Relaxed point defects in C2H2I (P-1)

Each is one defect in a periodic cell, named by the atoms that it adds and removes. Nearby atoms may have rearranged, and its site needn't be the most stable one. Unless it was free, the lattice is the bulk crystal's, which may come from another functional.

B in place of one C atom (BC31H32I16, atomic moments summing to 0.5 μB), loosely relaxed in r2SCAN+rVV10:
80
Lattice="-7.9488 -5.7531 0.0228 -9.4587 5.8399 0.0357 0.7117 0.0877 -12.8687" pbc="T T T"
H -8.228 1.62 -12.758
H -12.581 1.719 -12.753
H -7.604 -4.21 -12.669
H -3.873 1.618 -12.668
C -3.851 -0.553 -12.555
C -12.525 -0.444 -12.573
C -8.169 -0.543 -12.55
C -9.013 5.262 -12.529
C -9.093 -0.596 -11.582
C -4.734 -0.629 -11.551
C -13.447 -0.503 -11.604
C -0.476 -0.674 -11.548
H -9.581 0.291 -11.191
H -13.921 0.382 -11.191
H -5.187 0.249 -11.103
H -0.948 0.206 -11.121
I -6.149 3.479 -10.757
I -9.733 -2.358 -10.676
I -5.363 -2.411 -10.681
I -10.521 3.383 -10.65
I -2.818 0.446 -8.638
I -15.855 0.457 -8.56
I -7.236 0.533 -8.627
I -11.53 0.46 -8.532
H -3.95 -2.928 -7.954
H -4.71 2.869 -7.963
H -8.3 -2.95 -7.933
H -9.162 2.916 -7.887
C -6.884 -4.185 -6.96
C -7.786 -3.198 -7.006
C -3.268 1.648 -7.006
C -7.697 1.698 -6.966
C -4.181 2.626 -7.043
C -12.93 2.659 -6.974
C -8.62 2.667 -6.977
H -5.185 -1.117 -6.891
C -12.046 1.656 -6.899
H -9.577 -1.189 -6.776
H -13.936 -1.13 -6.755
H -10.396 4.678 -6.705
H -6.345 -4.468 -6.061
H -7.128 1.413 -6.087
H -2.72 1.371 -6.112
C -4.694 -1.379 -5.958
H -11.538 1.362 -5.987
C -3.82 -2.387 -5.853
C -9.033 -1.455 -5.876
C -13.39 -1.41 -5.859
C -12.461 -2.373 -5.832
C -8.113 -2.427 -5.828
C -8.931 3.422 -5.783
C -9.844 4.4 -5.812
H -7.591 -2.664 -4.903
H -11.941 -2.626 -4.911
H -12.807 3.21 -4.867
H -8.399 3.172 -4.867
I -5.225 -0.136 -4.37
I -13.916 -0.274 -4.184
I -9.531 -0.268 -4.247
I -0.868 -0.247 -4.217
I -10.596 -3.251 -2.081
I -6.18 -3.227 -2.137
I -6.931 2.454 -2.129
I -11.283 2.574 -2.126
H -15.721 -0.232 -1.726
H -2.847 -0.168 -1.718
H -7.072 -0.209 -1.643
H -11.414 -0.082 -1.649
B -16.26 0.726 -1.273
C -3.285 0.708 -1.252
C -7.556 0.676 -1.243
C -11.9 0.797 -1.24
C -8.473 0.625 -0.269
C -12.821 0.731 -0.271
C -7.837 -5.186 -0.214
C -4.157 0.631 -0.239
H -8.409 -1.538 -0.056
H -4.126 -1.538 -0.122
H -12.777 -1.436 -0.099
H -9.269 4.269 -0.056

B in place of one C atom (BC31H32I16, charge -1), loosely relaxed in r2SCAN+rVV10:
80
Lattice="-7.9488 -5.7531 0.0228 -9.4587 5.8399 0.0357 0.7117 0.0877 -12.8687" pbc="T T T"
H -7.784 -3.948 -12.768
H -3.866 1.689 -12.751
H -8.242 1.586 -12.741
C -12.589 -0.508 -12.567
C -3.754 -0.473 -12.599
C -9.059 5.28 -12.552
C -8.212 -0.579 -12.525
C -13.569 -0.565 -11.658
C -0.487 -0.674 -11.598
C -9.141 -0.588 -11.56
C -4.653 -0.556 -11.609
H -14.146 0.302 -11.356
H -9.612 0.316 -11.187
H -5.128 0.319 -11.177
H -1.01 0.164 -11.148
I -5.327 -2.347 -10.782
I -10.518 3.341 -10.665
I -6.212 3.426 -10.746
I -9.804 -2.322 -10.624
I -7.254 0.487 -8.688
I -2.745 0.383 -8.606
I -11.541 0.4 -8.484
I -15.858 0.452 -8.501
H -8.291 -2.98 -7.889
H -3.98 -2.973 -7.948
H -4.702 2.76 -7.935
H -9.216 2.885 -7.871
C -7.783 -3.219 -6.956
C -3.225 1.582 -6.982
C -7.693 1.667 -7.025
C -4.16 2.54 -7.017
C -8.628 2.626 -6.992
C -12.924 2.654 -6.977
C -6.882 -4.207 -6.902
H -5.239 -1.163 -6.853
C -12.023 1.667 -6.899
H -9.553 -1.198 -6.791
H -13.927 -1.215 -6.721
H -10.405 4.679 -6.443
H -7.095 1.393 -6.16
H -2.665 1.336 -6.085
H -6.347 -4.48 -5.997
H -11.485 1.424 -5.988
C -3.791 -2.375 -5.862
C -9.024 -1.446 -5.875
C -4.702 -1.397 -5.939
C -12.429 -2.443 -5.815
C -8.118 -2.427 -5.794
C -13.358 -1.479 -5.835
C -8.866 3.35 -5.764
C -9.768 4.333 -5.635
H -11.885 -2.673 -4.901
H -7.612 -2.652 -4.855
H -8.254 3.058 -4.909
H -12.733 3.256 -4.89
I -5.199 -0.156 -4.353
I -9.545 -0.2 -4.284
I -13.817 -0.294 -4.195
I -0.445 -0.443 -3.87
I -6.16 -3.176 -2.194
I -10.647 -3.133 -2.168
I -6.954 2.418 -2.088
I -11.264 2.477 -2.082
H -2.711 -0.032 -1.742
H -7.102 -0.256 -1.627
H -15.682 0.059 -1.6
H -11.394 -0.172 -1.543
C -6.857 -4.963 -1.302
C -3.224 0.818 -1.305
C -7.582 0.63 -1.221
C -11.93 0.712 -1.211
B -7.904 -5.005 -0.297
C -12.913 0.657 -0.304
C -4.1 0.716 -0.298
H -4.009 -1.455 -0.151
C -8.501 0.583 -0.247
H -9.295 4.29 -0.073
H -8.473 -1.59 -0.016
H -12.766 -1.492 -0.007
H -13.44 1.556 0.008

B in place of one C atom (BC31H32I16, charge +1), loosely relaxed in r2SCAN+rVV10:
80
Lattice="-7.9488 -5.7531 0.0228 -9.4587 5.8399 0.0357 0.7117 0.0877 -12.8687" pbc="T T T"
H -7.531 -4.159 -12.792
H -12.126 -1.418 -12.779
H -3.918 1.669 -12.824
H -8.19 1.686 -12.695
C -8.183 -0.487 -12.598
C -3.803 -0.498 -12.647
H -12.814 1.624 -12.61
C -8.965 5.276 -12.516
C -12.656 -0.537 -12.421
C -4.735 -0.585 -11.689
C -9.059 -0.563 -11.588
C -0.409 -0.594 -11.563
C -13.604 -0.64 -11.48
H -5.247 0.278 -11.276
H -0.892 0.3 -11.18
H -14.157 0.216 -11.108
H -9.496 0.317 -11.124
I -5.359 -2.371 -10.844
I -9.698 -2.348 -10.74
I -6.198 3.322 -10.599
I -10.513 3.482 -10.628
I -11.57 0.476 -8.71
I -7.062 0.118 -8.555
I -2.845 0.389 -8.624
I -15.813 0.518 -8.126
H -3.916 -2.885 -7.975
H -9.163 2.348 -8.049
H -4.478 3.036 -7.97
H -8.611 -3.031 -7.694
C -8.474 2.396 -7.21
C -7.432 1.551 -7.119
C -3.418 1.496 -6.973
C -12.013 1.609 -7.03
C -12.883 2.628 -7.024
C -4.143 2.62 -7.021
H -10.528 4.213 -7.023
H -5.14 -1.162 -6.727
H -13.574 -0.897 -6.739
B -8.058 -3.162 -6.648
H -9.742 -1.063 -6.583
C -6.978 -4.276 -6.473
H -6.722 1.569 -6.297
C -9.744 4.236 -6.274
C -8.681 3.405 -6.216
H -11.503 1.264 -6.135
H -3.087 1.061 -6.036
H -6.151 -4.179 -5.766
C -3.738 -2.505 -5.836
C -12.449 -2.438 -5.781
C -4.628 -1.502 -5.831
C -13.2 -1.329 -5.816
C -9.226 -1.247 -5.643
C -8.364 -2.26 -5.46
H -7.943 3.497 -5.42
I -0.383 0.015 -5.055
H -12.7 3.016 -4.884
H -12.091 -2.846 -4.837
H -7.884 -2.373 -4.488
I -5.111 -0.388 -4.153
I -9.667 0.137 -4.169
I -13.73 -0.236 -4.146
I -6.237 -3.374 -2.191
I -6.98 2.552 -2.153
I -10.562 -3.185 -2.148
I -11.441 2.568 -1.853
H -7.184 -0.11 -1.756
H -2.676 -0.081 -1.693
H -15.847 -0.186 -1.621
H -11.488 -0.086 -1.428
C -7.615 0.771 -1.291
C -3.199 0.783 -1.296
C -16.337 0.706 -1.243
C -12.042 0.762 -1.04
C -7.779 -5.162 -0.288
C -8.482 0.699 -0.273
C -4.131 0.692 -0.338
H -8.472 -1.474 -0.174
H -4.025 -1.476 -0.168
C -13.002 0.657 -0.112
H -9.213 4.273 -0.012
